Relaxed structures from a DFT study of Al on Cu's site at the 1/2⟨110⟩ edge dislocation in Cu (Fm-3m)

They can include metastable forms and reference structures, such as a clean host or a free molecule. Learned potentials proposed many of the starting structures, and made any amorphous part.

The defect in the dipole's cell (AlCu743), relaxed in PBEsol with the first 506 atoms held:
744
Lattice="39.2928 0 0 0.0652 24.6673 2.1821 0 0 8.7284" pbc="T T T"
Cu 5.089 1.185 0.643
Cu 7.713 1.241 0.63
Cu 12.999 1.242 0.629
Cu 15.63 1.194 0.639
Cu 10.354 1.254 0.627
Cu 18.799 7.198 0.646
Cu 23.487 0.863 0.704
Cu 20.872 0.974 0.684
Cu 18.251 1.096 0.66
Cu 4.413 7.314 0.707
Cu 16.393 7.328 0.745
Cu 6.801 7.376 0.841
Cu 14.007 7.36 0.882
Cu 9.194 7.347 0.952
Cu 11.606 7.337 0.968
Cu 11.69 3.262 1.247
Cu 1.09 3.043 1.344
Cu 19.637 3.057 1.338
Cu 3.714 3.163 1.313
Cu 6.355 3.248 1.277
Cu 14.358 3.248 1.267
Cu 17.007 3.177 1.303
Cu 9.016 3.266 1.251
Cu 25.071 9.005 1.345
Cu 27.552 8.967 1.328
Cu 30.038 8.955 1.322
Cu 32.524 8.962 1.328
Cu 35.009 8.998 1.342
Cu 27.433 2.8 1.384
Cu 22.25 2.94 1.364
Cu 24.846 2.852 1.379
Cu 22.6 9.085 1.366
Cu 37.483 9.075 1.36
Cu 0.648 9.191 1.385
Cu 20.147 9.207 1.397
Cu 3.089 9.328 1.43
Cu 17.708 9.346 1.448
Cu 22.742 15.31 1.433
Cu 5.526 9.432 1.498
Cu 15.269 9.433 1.52
Cu 20.303 15.45 1.482
Cu 5.437 15.64 1.531
Cu 15.375 15.643 1.532
Cu 17.848 15.568 1.511
Cu 7.921 15.679 1.546
Cu 12.893 15.679 1.548
Cu 10.399 9.442 1.607
Cu 12.832 9.444 1.587
Cu 7.966 9.455 1.571
Cu 10.407 15.689 1.554
Cu 10.356 5.27 1.825
Cu 13.034 5.269 1.841
Cu 4.961 5.233 1.935
Cu 15.742 5.24 1.909
Cu 7.671 5.276 1.856
Cu 21.044 5.02 2.031
Cu 38.989 5.01 2.039
Cu 2.3 5.124 2.001
Cu 18.425 5.138 1.986
Cu 28.745 4.833 2.072
Cu 31.298 4.831 2.073
Cu 23.625 4.925 2.056
Cu 26.189 4.862 2.068
Cu 33.853 4.858 2.071
Cu 36.414 4.918 2.061
Cu 23.883 11.112 2.106
Cu 26.346 11.054 2.075
Cu 21.429 11.22 2.137
Cu 24.061 17.325 2.143
Cu 1.818 11.341 2.164
Cu 18.982 11.357 2.171
Cu 4.266 11.46 2.203
Cu 6.72 11.522 2.248
Cu 16.533 11.468 2.212
Cu 21.652 17.459 2.234
Cu 24.803 23.457 2.235
Cu 22.181 23.559 2.213
Cu 19.561 23.681 2.189
Cu 3.9 23.779 2.171
Cu 16.947 23.789 2.17
Cu 6.506 23.856 2.16
Cu 9.114 23.892 2.158
Cu 11.727 23.894 2.159
Cu 14.338 23.862 2.16
Cu 9.175 11.532 2.286
Cu 11.625 11.528 2.291
Cu 14.078 11.518 2.26
Cu 19.193 17.585 2.266
Cu 6.636 17.729 2.274
Cu 14.188 17.732 2.275
Cu 16.699 17.677 2.273
Cu 9.154 17.755 2.276
Cu 11.671 17.755 2.277
Cu 3.779 1.138 2.835
Cu 6.399 1.22 2.817
Cu 14.316 1.224 2.814
Cu 16.941 1.15 2.831
Cu 9.031 1.251 2.81
Cu 11.678 1.251 2.809
Cu 24.998 6.94 2.784
Cu 27.512 6.899 2.781
Cu 30.03 6.886 2.78
Cu 32.547 6.896 2.782
Cu 35.064 6.934 2.784
Cu 22.495 7.017 2.787
Cu 37.572 7.008 2.784
Cu 0.765 7.115 2.794
Cu 20.02 7.13 2.805
Cu 3.209 7.248 2.841
Cu 25.143 13.148 2.826
Cu 24.791 0.82 2.893
Cu 22.18 0.915 2.877
Cu 19.562 1.036 2.854
Cu 17.591 7.269 2.869
Cu 22.69 13.235 2.871
Cu 20.244 13.369 2.907
Cu 3.01 13.484 2.937
Cu 17.794 13.494 2.938
Cu 5.608 7.36 2.953
Cu 15.2 7.36 2.996
Cu 5.47 13.57 2.965
Cu 7.936 13.607 2.993
Cu 10.403 13.612 3.007
Cu 12.869 13.604 2.997
Cu 15.334 13.572 2.97
Cu 20.692 19.578 3.042
Cu 18.099 19.684 3.009
Cu 5.306 19.753 2.991
Cu 7.864 19.8 2.985
Cu 10.417 19.815 2.985
Cu 12.971 19.803 2.987
Cu 15.529 19.76 2.993
Cu 12.81 7.347 3.118
Cu 7.995 7.365 3.088
Cu 23.334 19.458 3.099
Cu 10.399 7.336 3.155
Cu 7.683 3.263 3.444
Cu 10.353 3.264 3.428
Cu 13.026 3.259 3.437
Cu 20.946 2.996 3.534
Cu 2.4 3.104 3.512
Cu 18.324 3.12 3.504
Cu 5.032 3.214 3.477
Cu 15.685 3.222 3.467
Cu 23.833 9.04 3.537
Cu 26.311 8.982 3.518
Cu 28.795 8.958 3.506
Cu 31.281 8.956 3.506
Cu 33.767 8.975 3.517
Cu 36.248 9.031 3.533
Cu 26.14 2.821 3.565
Cu 23.549 2.892 3.555
Cu 21.371 9.142 3.562
Cu 38.715 9.129 3.553
Cu 1.87 9.259 3.587
Cu 18.926 9.278 3.602
Cu 4.307 9.389 3.643
Cu 23.96 15.253 3.582
Cu 21.523 15.38 3.643
Cu 14.05 9.445 3.74
Cu 16.489 9.4 3.664
Cu 6.747 9.452 3.719
Cu 19.077 15.513 3.68
Cu 4.199 15.605 3.705
Cu 16.613 15.611 3.704
Cu 6.678 15.664 3.721
Cu 9.164 15.687 3.733
Cu 11.65 15.686 3.735
Cu 14.135 15.665 3.723
Cu 22.108 21.536 3.732
Cu 19.487 21.659 3.703
Cu 6.545 21.821 3.673
Cu 14.296 21.827 3.674
Cu 16.885 21.76 3.683
Cu 9.128 21.856 3.671
Cu 11.711 21.858 3.672
Cu 9.183 9.448 3.778
Cu 11.615 9.441 3.786
Cu 9.018 5.274 4.016
Cu 11.693 5.269 4.009
Cu 17.093 5.196 4.133
Cu 6.315 5.265 4.074
Cu 14.385 5.262 4.051
Cu 24.909 4.889 4.246
Cu 35.132 4.884 4.25
Cu 22.338 4.968 4.228
Cu 37.699 4.961 4.234
Cu 0.993 5.065 4.204
Cu 19.741 5.077 4.194
Cu 3.622 5.183 4.154
Cu 27.579 11.041 4.244
Cu 27.468 4.844 4.253
Cu 30.021 4.828 4.255
Cu 32.575 4.841 4.255
Cu 25.114 11.077 4.273
Cu 22.654 11.16 4.304
Cu 20.205 11.288 4.336
Cu 5.203 23.822 4.347
Cu 15.642 23.831 4.346
Cu 7.809 23.879 4.34
Cu 10.42 23.897 4.341
Cu 13.033 23.882 4.341
Cu 3.041 11.406 4.365
Cu 17.758 11.419 4.373
Cu 5.492 11.499 4.407
Cu 15.305 11.501 4.418
Cu 22.862 17.388 4.38
Cu 20.428 17.526 4.438
Cu 23.492 23.503 4.407
Cu 20.87 23.62 4.383
Cu 18.253 23.739 4.361
Cu 7.948 11.531 4.452
Cu 10.4 11.53 4.475
Cu 12.851 11.526 4.461
Cu 17.949 17.636 4.453
Cu 5.379 17.704 4.455
Cu 7.895 17.745 4.457
Cu 12.93 17.747 4.459
Cu 15.445 17.709 4.456
Cu 10.413 17.758 4.459
Cu 20.872 0.974 5.048
Cu 18.251 1.096 5.024
Cu 5.089 1.185 5.007
Cu 7.713 1.241 4.994
Cu 12.999 1.242 4.993
Cu 15.63 1.194 5.003
Cu 10.354 1.254 4.991
Cu 26.254 6.915 4.964
Cu 28.771 6.889 4.962
Cu 31.288 6.888 4.963
Cu 33.806 6.911 4.966
Cu 23.744 6.974 4.967
Cu 36.32 6.966 4.966
Cu 21.253 7.069 4.975
Cu 38.819 7.058 4.969
Cu 1.993 7.179 4.992
Cu 18.799 7.198 5.011
Cu 23.916 13.183 5.031
Cu 23.487 0.863 5.068
Cu 4.413 7.314 5.071
Cu 16.393 7.328 5.109
Cu 21.467 13.3 5.072
Cu 19.02 13.436 5.105
Cu 4.239 13.533 5.133
Cu 16.565 13.54 5.136
Cu 6.801 7.376 5.206
Cu 14.007 7.36 5.246
Cu 6.703 13.594 5.162
Cu 9.17 13.612 5.185
Cu 11.636 13.61 5.187
Cu 14.101 13.593 5.167
Cu 22.005 19.517 5.248
Cu 19.391 19.634 5.205
Cu 16.812 19.727 5.182
Cu 6.586 19.781 5.169
Cu 9.141 19.811 5.166
Cu 11.694 19.812 5.167
Cu 14.249 19.785 5.171
Cu 9.194 7.347 5.316
Cu 11.606 7.337 5.332
Cu 6.355 3.248 5.641
Cu 14.358 3.248 5.632
Cu 9.016 3.266 5.615
Cu 11.69 3.262 5.612
Cu 27.433 2.8 5.749
Cu 22.25 2.94 5.728
Cu 24.846 2.852 5.743
Cu 1.09 3.043 5.708
Cu 19.637 3.057 5.702
Cu 3.714 3.163 5.677
Cu 17.007 3.177 5.668
Cu 25.071 9.005 5.709
Cu 27.552 8.967 5.693
Cu 30.038 8.955 5.686
Cu 32.524 8.962 5.692
Cu 35.009 8.998 5.707
Cu 22.6 9.085 5.73
Cu 37.483 9.075 5.724
Cu 0.648 9.191 5.75
Cu 20.147 9.207 5.761
Cu 3.089 9.328 5.794
Cu 17.708 9.346 5.812
Cu 22.742 15.31 5.798
Cu 20.303 15.45 5.846
Cu 5.526 9.432 5.862
Cu 15.269 9.433 5.884
Cu 7.966 9.455 5.936
Cu 5.437 15.64 5.896
Cu 15.375 15.643 5.896
Cu 17.848 15.568 5.875
Cu 7.921 15.679 5.91
Cu 10.407 15.689 5.918
Cu 12.893 15.679 5.912
Cu 23.424 21.477 5.933
Cu 20.795 21.598 5.898
Cu 18.184 21.713 5.874
Cu 5.251 21.791 5.859
Cu 7.837 21.843 5.854
Cu 13.003 21.847 5.855
Cu 15.589 21.798 5.86
Cu 10.42 21.861 5.854
Cu 10.399 9.442 5.971
Cu 12.832 9.444 5.951
Cu 7.671 5.276 6.22
Cu 10.356 5.27 6.189
Cu 13.034 5.268 6.205
Cu 18.425 5.138 6.35
Cu 4.961 5.233 6.299
Cu 15.742 5.24 6.273
Cu 28.745 4.833 6.436
Cu 31.298 4.831 6.437
Cu 23.625 4.925 6.421
Cu 26.189 4.862 6.432
Cu 33.853 4.858 6.435
Cu 36.414 4.918 6.425
Cu 21.044 5.02 6.395
Cu 38.989 5.01 6.403
Cu 2.3 5.124 6.365
Cu 26.346 11.054 6.439
Cu 23.883 11.112 6.471
Cu 21.429 11.22 6.501
Cu 1.818 11.341 6.528
Cu 18.982 11.357 6.535
Cu 24.061 17.325 6.507
Cu 3.9 23.779 6.536
Cu 16.947 23.789 6.534
Cu 6.506 23.856 6.524
Cu 9.114 23.892 6.523
Cu 11.727 23.894 6.523
Cu 14.338 23.862 6.525
Cu 4.266 11.46 6.567
Cu 6.72 11.522 6.612
Cu 9.175 11.532 6.65
Cu 14.078 11.518 6.624
Cu 16.533 11.468 6.577
Cu 21.652 17.459 6.599
Cu 19.193 17.585 6.631
Cu 6.636 17.729 6.638
Cu 14.188 17.732 6.639
Cu 16.699 17.677 6.637
Cu 9.154 17.755 6.641
Cu 11.671 17.755 6.642
Cu 24.803 23.457 6.599
Cu 22.181 23.559 6.577
Cu 19.561 23.681 6.553
Cu 11.625 11.528 6.655
Cu 24.998 6.94 7.148
Cu 27.512 6.899 7.145
Cu 30.03 6.886 7.144
Cu 32.547 6.896 7.146
Cu 35.064 6.934 7.148
Cu 37.572 7.008 7.148
Cu 22.18 0.915 7.241
Cu 19.562 1.036 7.218
Cu 3.779 1.138 7.199
Cu 6.399 1.22 7.181
Cu 14.316 1.224 7.178
Cu 16.941 1.15 7.195
Cu 9.031 1.251 7.173
Cu 11.678 1.251 7.173
Cu 22.495 7.017 7.151
Cu 0.765 7.115 7.157
Cu 20.02 7.13 7.168
Cu 3.209 7.248 7.204
Cu 17.591 7.269 7.233
Cu 25.143 13.148 7.19
Cu 22.69 13.235 7.235
Cu 24.791 0.82 7.256
Cu 5.608 7.36 7.316
Cu 20.244 13.369 7.271
Cu 3.01 13.484 7.302
Cu 17.794 13.494 7.303
Cu 5.47 13.57 7.33
Cu 15.334 13.572 7.334
Cu 7.864 19.8 7.349
Cu 10.417 19.815 7.349
Cu 15.2 7.36 7.36
Cu 7.936 13.607 7.357
Cu 10.403 13.612 7.371
Cu 12.869 13.604 7.362
Cu 20.692 19.578 7.406
Cu 18.099 19.684 7.374
Cu 5.306 19.753 7.355
Cu 12.971 19.803 7.351
Cu 15.529 19.76 7.357
Cu 10.399 7.336 7.519
Cu 12.809 7.347 7.482
Cu 7.995 7.365 7.452
Cu 23.334 19.458 7.463
Cu 5.032 3.214 7.841
Cu 15.685 3.222 7.83
Cu 7.683 3.263 7.808
Cu 10.353 3.264 7.792
Cu 13.026 3.259 7.801
Cu 26.14 2.821 7.929
Cu 23.549 2.892 7.919
Cu 20.946 2.996 7.898
Cu 2.4 3.104 7.875
Cu 18.324 3.12 7.868
Cu 23.833 9.04 7.901
Cu 26.311 8.982 7.882
Cu 28.795 8.958 7.869
Cu 31.281 8.956 7.869
Cu 33.767 8.975 7.881
Cu 36.248 9.031 7.896
Cu 21.371 9.142 7.926
Cu 38.715 9.129 7.917
Cu 23.96 15.253 7.947
Cu 1.87 9.259 7.951
Cu 18.926 9.278 7.965
Cu 4.307 9.389 8.007
Cu 16.489 9.4 8.028
Cu 21.523 15.379 8.007
Cu 19.077 15.513 8.045
Cu 6.545 21.821 8.037
Cu 14.296 21.827 8.038
Cu 16.885 21.76 8.048
Cu 9.128 21.856 8.036
Cu 11.711 21.858 8.036
Cu 9.183 9.448 8.142
Cu 14.05 9.445 8.104
Cu 6.747 9.452 8.083
Cu 4.199 15.605 8.07
Cu 16.613 15.611 8.069
Cu 6.678 15.664 8.086
Cu 9.164 15.687 8.098
Cu 11.65 15.686 8.099
Cu 14.135 15.665 8.088
Cu 22.108 21.536 8.097
Cu 19.487 21.659 8.067
Cu 11.615 9.441 8.15
Cu 6.315 5.265 8.438
Cu 9.018 5.274 8.38
Cu 11.693 5.269 8.373
Cu 14.385 5.262 8.414
Cu 3.622 5.183 8.518
Cu 17.093 5.196 8.497
Cu 27.468 4.844 8.616
Cu 30.021 4.828 8.618
Cu 32.575 4.841 8.619
Cu 24.909 4.889 8.609
Cu 35.132 4.884 8.613
Cu 22.338 4.968 8.592
Cu 37.699 4.961 8.597
Cu 0.993 5.065 8.568
Cu 19.741 5.077 8.558
Cu 27.579 11.041 8.608
Cu 25.114 11.077 8.637
Cu 22.654 11.16 8.668
Cu 20.205 11.288 8.699
Cu 3.041 11.406 8.729
Cu 17.758 11.419 8.737
Cu 22.862 17.388 8.744
Cu 20.87 23.62 8.748
Cu 18.253 23.739 8.725
Cu 5.203 23.822 8.711
Cu 15.642 23.831 8.711
Cu 7.809 23.879 8.705
Cu 10.42 23.897 8.706
Cu 13.033 23.882 8.706
Cu 5.492 11.499 8.771
Cu 7.948 11.531 8.816
Cu 10.4 11.53 8.839
Cu 12.851 11.526 8.825
Cu 15.305 11.501 8.782
Cu 20.428 17.526 8.803
Cu 17.949 17.636 8.818
Cu 5.379 17.704 8.82
Cu 7.895 17.745 8.822
Cu 12.93 17.747 8.823
Cu 15.445 17.709 8.821
Cu 10.413 17.758 8.824
Cu 23.492 23.503 8.771
Cu 26.254 6.915 9.328
Cu 28.771 6.889 9.326
Cu 31.288 6.888 9.327
Cu 33.806 6.911 9.329
Cu 23.744 6.974 9.331
Cu 36.32 6.966 9.33
Cu 21.253 7.069 9.338
Cu 38.819 7.058 9.332
Cu 1.993 7.179 9.356
Cu 23.916 13.183 9.396
Cu 21.467 13.3 9.436
Cu 19.02 13.436 9.47
Cu 4.239 13.533 9.498
Cu 16.565 13.54 9.501
Cu 6.703 13.594 9.527
Cu 9.17 13.612 9.549
Cu 14.101 13.593 9.532
Cu 16.812 19.727 9.546
Cu 6.586 19.781 9.534
Cu 9.141 19.811 9.531
Cu 11.694 19.812 9.532
Cu 14.249 19.785 9.536
Cu 11.636 13.61 9.552
Cu 22.005 19.517 9.613
Cu 19.391 19.634 9.57
Cu 18.184 21.713 10.239
Cu 5.251 21.791 10.224
Cu 7.837 21.843 10.218
Cu 13.003 21.847 10.22
Cu 15.589 21.798 10.224
Cu 10.42 21.861 10.219
Cu 23.424 21.477 10.297
Cu 20.795 21.598 10.263
Cu 26.095 0.788 0.715
Cu 28.706 0.752 0.716
Cu 31.319 0.752 0.715
Cu 33.927 0.786 0.713
Cu 36.533 0.858 0.704
Cu 39.145 0.963 0.686
Cu 2.47 1.083 0.664
Cu 30.016 2.783 1.385
Cu 32.599 2.799 1.386
Cu 35.184 2.848 1.381
Cu 37.776 2.932 1.367
Cu 25.18 15.216 1.362
Cu 34.924 15.198 1.369
Cu 37.363 15.3 1.439
Cu 0.509 15.44 1.485
Cu 2.964 15.559 1.513
Cu 28.845 17.305 1.912
Cu 31.256 17.298 1.912
Cu 26.447 17.281 2.007
Cu 33.653 17.251 2.004
Cu 28.812 11.034 2.053
Cu 31.277 11.031 2.053
Cu 33.744 11.044 2.075
Cu 36.209 11.1 2.103
Cu 38.665 11.207 2.131
Cu 36.044 17.312 2.155
Cu 38.458 17.452 2.242
Cu 27.43 23.406 2.247
Cu 30.075 23.392 2.247
Cu 32.717 23.403 2.242
Cu 35.342 23.454 2.23
Cu 37.962 23.55 2.212
Cu 1.288 23.67 2.191
Cu 1.628 17.575 2.27
Cu 4.124 17.67 2.273
Cu 27.598 13.119 2.781
Cu 30.049 13.115 2.763
Cu 32.5 13.109 2.783
Cu 34.956 13.133 2.828
Cu 27.398 0.766 2.899
Cu 30.01 0.751 2.899
Cu 32.624 0.764 2.897
Cu 35.23 0.816 2.892
Cu 37.84 0.909 2.879
Cu 1.161 1.024 2.858
Cu 37.409 13.223 2.87
Cu 0.562 13.356 2.906
Cu 0.155 19.568 3.038
Cu 2.74 19.674 3.008
Cu 36.823 19.45 3.09
Cu 26.034 19.384 3.18
Cu 28.723 19.375 3.227
Cu 31.382 19.374 3.227
Al 34.093 19.368 3.182
Cu 39.077 2.986 3.539
Cu 26.4 15.2 3.506
Cu 28.835 15.202 3.455
Cu 31.268 15.199 3.456
Cu 33.703 15.182 3.512
Cu 28.724 2.789 3.567
Cu 31.308 2.787 3.568
Cu 33.891 2.818 3.567
Cu 36.478 2.885 3.557
Cu 36.145 15.237 3.589
Cu 38.582 15.37 3.646
Cu 1.735 15.503 3.683
Cu 38.039 21.531 3.731
Cu 1.359 21.649 3.703
Cu 3.957 21.751 3.684
Cu 24.743 21.43 3.77
Cu 27.397 21.387 3.8
Cu 30.063 21.387 3.811
Cu 32.726 21.391 3.8
Cu 35.409 21.432 3.765
Cu 27.644 17.293 4.131
Cu 30.053 17.308 4.083
Cu 32.463 17.286 4.136
Cu 30.045 11.032 4.232
Cu 32.511 11.035 4.244
Cu 34.977 11.066 4.271
Cu 37.438 11.148 4.299
Cu 0.596 11.273 4.329
Cu 25.255 17.288 4.258
Cu 34.858 17.259 4.278
Cu 37.253 17.378 4.393
Cu 0.394 17.517 4.443
Cu 26.114 23.426 4.425
Cu 28.748 23.398 4.431
Cu 31.391 23.4 4.43
Cu 34.031 23.425 4.418
Cu 36.657 23.502 4.405
Cu 39.274 23.611 4.384
Cu 2.596 23.728 4.363
Cu 2.875 17.627 4.455
Cu 28.824 13.116 4.949
Cu 2.47 1.083 5.029
Cu 26.371 13.128 4.984
Cu 31.274 13.113 4.951
Cu 33.728 13.117 4.987
Cu 36.183 13.171 5.032
Cu 26.094 0.788 5.079
Cu 28.704 0.754 5.081
Cu 31.319 0.75 5.079
Cu 33.928 0.782 5.077
Cu 36.533 0.856 5.067
Cu 39.145 0.964 5.051
Cu 38.631 13.288 5.071
Cu 1.785 13.424 5.105
Cu 38.139 19.509 5.243
Cu 1.45 19.624 5.204
Cu 4.024 19.718 5.18
Cu 24.68 19.411 5.321
Cu 35.475 19.4 5.324
Cu 27.387 19.375 5.393
Cu 30.059 19.375 5.415
Cu 32.723 19.372 5.414
Cu 30.051 15.202 5.63
Cu 30.017 2.783 5.749
Cu 32.599 2.797 5.75
Cu 35.184 2.846 5.745
Cu 37.776 2.931 5.731
Cu 25.18 15.216 5.726
Cu 27.619 15.198 5.656
Cu 32.485 15.192 5.661
Cu 34.924 15.199 5.738
Cu 37.362 15.3 5.803
Cu 0.508 15.44 5.849
Cu 2.964 15.559 5.877
Cu 36.725 21.473 5.929
Cu 0.056 21.591 5.898
Cu 2.66 21.704 5.875
Cu 26.068 21.399 5.969
Cu 28.729 21.385 5.992
Cu 31.395 21.386 5.991
Cu 34.073 21.392 5.958
Cu 28.845 17.305 6.276
Cu 31.258 17.301 6.278
Cu 28.811 11.034 6.417
Cu 31.277 11.032 6.417
Cu 33.744 11.046 6.439
Cu 26.448 17.281 6.371
Cu 33.658 17.269 6.381
Cu 36.209 11.101 6.467
Cu 38.665 11.207 6.495
Cu 36.048 17.314 6.522
Cu 38.461 17.452 6.608
Cu 1.629 17.575 6.634
Cu 4.124 17.67 6.637
Cu 27.428 23.407 6.612
Cu 30.07 23.395 6.614
Cu 32.717 23.4 6.603
Cu 35.343 23.451 6.591
Cu 37.965 23.552 6.577
Cu 1.289 23.671 6.556
Cu 27.597 13.119 7.145
Cu 30.048 13.113 7.127
Cu 32.5 13.112 7.147
Cu 37.837 0.906 7.242
Cu 1.16 1.023 7.222
Cu 34.956 13.135 7.193
Cu 37.408 13.224 7.234
Cu 30.014 0.747 7.261
Cu 27.399 0.765 7.263
Cu 32.625 0.761 7.261
Cu 35.23 0.814 7.256
Cu 0.561 13.358 7.27
Cu 0.153 19.568 7.403
Cu 2.74 19.674 7.372
Cu 26.035 19.384 7.544
Cu 34.104 19.375 7.54
Cu 36.818 19.45 7.454
Cu 28.726 19.375 7.591
Cu 31.389 19.371 7.596
Cu 28.834 15.201 7.819
Cu 31.265 15.195 7.819
Cu 28.725 2.787 7.931
Cu 31.308 2.786 7.931
Cu 33.891 2.818 7.93
Cu 36.478 2.885 7.921
Cu 39.077 2.984 7.902
Cu 26.4 15.2 7.87
Cu 33.702 15.187 7.878
Cu 36.144 15.24 7.954
Cu 38.58 15.372 8.011
Cu 1.734 15.503 8.047
Cu 3.957 21.751 8.048
Cu 24.744 21.429 8.134
Cu 35.399 21.422 8.119
Cu 38.037 21.529 8.093
Cu 1.359 21.649 8.068
Cu 27.397 21.387 8.166
Cu 30.066 21.383 8.175
Cu 32.741 21.378 8.151
Cu 30.051 17.307 8.445
Cu 27.643 17.293 8.495
Cu 32.457 17.278 8.495
Cu 30.044 11.03 8.596
Cu 32.511 11.034 8.608
Cu 34.978 11.066 8.636
Cu 25.255 17.288 8.622
Cu 34.848 17.271 8.628
Cu 37.438 11.148 8.663
Cu 0.596 11.273 8.693
Cu 39.272 23.61 8.749
Cu 2.595 23.728 8.727
Cu 37.244 17.383 8.756
Cu 0.392 17.516 8.807
Cu 2.873 17.627 8.819
Cu 26.114 23.426 8.789
Cu 28.75 23.396 8.796
Cu 31.399 23.392 8.79
Cu 34.032 23.419 8.781
Cu 36.651 23.495 8.766
Cu 26.37 13.128 9.348
Cu 28.823 13.115 9.313
Cu 31.272 13.109 9.314
Cu 33.728 13.116 9.351
Cu 36.184 13.171 9.396
Cu 38.632 13.288 9.435
Cu 1.785 13.424 9.469
Cu 4.024 19.718 9.544
Cu 38.138 19.508 9.607
Cu 1.449 19.624 9.567
Cu 24.679 19.411 9.685
Cu 32.739 19.365 9.742
Cu 35.477 19.4 9.659
Cu 27.385 19.375 9.756
Cu 30.057 19.374 9.779
Cu 27.618 15.199 10.021
Cu 30.049 15.201 9.994
Cu 32.48 15.181 10.023
Cu 2.66 21.703 10.239
Cu 26.067 21.399 10.334
Cu 31.403 21.38 10.346
Cu 34.074 21.395 10.318
Cu 36.722 21.471 10.287
Cu 39.346 21.59 10.262
Cu 28.731 21.384 10.355
